Relaxed crystal structures

MgInCl3 (Cmcm), relaxed in r2SCAN+rVV10:
{"group": "Cmcm", "cell": {"a": 3.648, "b": 13.316, "c": 9.892}, "sites": [["In", "4c", 0, 0.2739, 0.25], ["Mg", "4a", 0, 0, 0], ["Cl", "4c", 0, 0.9564, 0.25], ["Cl", "8f", 0, 0.6253, 0.0339]]}

MgHgCl3 (Immm), relaxed in r2SCAN+rVV10:
{"group": "Immm", "cell": {"a": 7.523, "b": 6.719, "c": 10.237}, "sites": [["Hg", "4e", 0.1674, 0, 0], ["Mg", "4j", 0.5, 0, 0.2691], ["Cl", "2b", 0, 0.5, 0.5], ["Cl", "2d", 0.5, 0, 0.5], ["Cl", "8k", 0.25, 0.25, 0.25]]}

HgBeCl3 (P-1), relaxed in r2SCAN+rVV10:
{"group": "P-1", "cell": {"a": 6.211, "b": 6.293, "c": 6.323, "alpha": 101.54, "beta": 100.56, "gamma": 98.14}, "sites": [["Hg", "2i", 0.874, 0.9597, 0.1313], ["Be", "2i", 0.8042, 0.5213, 0.3814], ["Cl", "2i", 0.881, 0.4486, 0.6874], ["Cl", "2i", 0.5917, 0.285, 0.1601], ["Cl", "2i", 0.7088, 0.8201, 0.4204]]}

HgBeCl3 (C2/m), relaxed in r2SCAN+rVV10:
{"group": "C2/m", "cell": {"a": 11.169, "b": 5.213, "c": 8.335, "beta": 99.42}, "sites": [["Hg", "4i", 0.8926, 0, 0.0332], ["Be", "4h", 0, 0.2493, 0.5], ["Cl", "4i", 0.7034, 0, 0.1386], ["Cl", "4i", 0.4244, 0, 0.326], ["Cl", "4i", 0.1188, 0, 0.4262]]}

RbSnCl3 (P21/c), relaxed in r2SCAN+rVV10:
{"group": "P2_1/c", "cell": {"a": 5.667, "b": 7.037, "c": 16.089, "beta": 107.02}, "sites": [["Rb", "4e", 0.1162, 0.0084, 0.3484], ["Sn", "4e", 0.3687, 0.514, 0.6063], ["Cl", "4e", 0.0642, 0.0138, 0.8699], ["Cl", "4e", 0.2998, 0.6518, 0.0464], ["Cl", "4e", 0.4581, 0.1666, 0.7449]]}
